Relaxed point defects in Ni6SiB2 (Immm)

Each is one defect in a periodic cell, named by the atoms that it adds and removes. Nearby atoms may have rearranged, and its site needn't be the most stable one. Unless it was free, the lattice is the bulk crystal's, which may come from another functional.

One interstitial N atom (B16NNi48Si8), relaxed in PBEsol with the lattice free:
73
Lattice="6.6348 6.7504 0.0113 6.6348 -6.7504 0.0113 6.6221 0 -7.552" pbc="T T T"
B 13.225 -4.429 -7.512
B 13.225 -2.325 -7.512
Ni 15.206 -1.277 -7.487
Ni 17.957 -1.272 -7.511
Ni 8.571 1.274 -7.498
Ni 11.323 1.269 -7.523
Si 9.957 3.374 -7.499
B 9.936 -0.008 -6.649
B 16.571 0.005 -6.637
Ni 12.008 3.374 -6.25
Ni 14.509 3.374 -6.265
Ni 11.968 -3.377 -6.2
Ni 14.498 -3.377 -6.218
Ni 6.633 -1.317 -5.748
Ni 13.252 -1.319 -5.709
Ni 6.617 1.316 -5.72
Ni 13.268 1.314 -5.736
Ni 9.9 -4.757 -5.645
Ni 9.9 -1.997 -5.645
Ni 9.941 2.063 -5.578
Ni 9.941 4.685 -5.578
Ni 4.574 -0.023 -5.105
Ni 8.68 0.028 -5.075
Ni 11.209 0.02 -5.094
Ni 15.315 -0.032 -5.064
B 13.261 -3.377 -4.654
B 13.238 3.374 -4.683
Si 10.151 -3.377 -3.986
B 9.978 -5.759 -3.8
Ni 7.956 -4.677 -3.823
Ni 7.956 -2.077 -3.823
B 9.978 -0.995 -3.8
Si 6.635 -0.023 -3.773
Si 13.27 0.02 -3.761
B 9.944 1.047 -3.771
Ni 7.987 2.1 -3.77
Ni 11.871 2.096 -3.798
Si 9.926 3.374 -3.752
Ni 7.987 4.647 -3.77
Ni 11.871 4.652 -3.798
B 9.944 5.7 -3.771
Ni 11.927 -4.69 -3.743
Ni 11.927 -2.064 -3.743
B 6.519 -3.377 -2.852
B 6.624 3.374 -2.846
N 8.959 -3.377 -2.716
Ni 4.579 -0.031 -2.493
Ni 8.693 0.004 -2.492
Ni 11.214 0.028 -2.482
Ni 15.327 -0.007 -2.481
Ni 9.996 -4.765 -1.902
Ni 9.996 -1.989 -1.902
Ni 9.947 2.049 -1.944
Ni 9.947 4.698 -1.944
Ni 6.603 -1.352 -1.83
Ni 13.27 -1.311 -1.801
Ni 6.636 1.308 -1.812
Ni 13.238 1.349 -1.819
Ni 5.39 3.374 -1.259
Ni 7.893 3.374 -1.294
Ni 5.353 -3.377 -1.236
Ni 7.86 -3.377 -1.195
B 3.319 0.036 -0.918
B 9.954 -0.039 -0.907
Si 6.633 -6.728 -0.002
Ni 1.935 -1.262 -0.035
Ni 4.674 -1.272 -0.006
Si 6.633 -0.026 -0.002
Ni 8.57 1.259 -0.024
Ni 11.309 1.269 0.005
B 6.643 2.313 0.004
Si 9.937 3.374 0.006
B 6.643 4.434 0.004
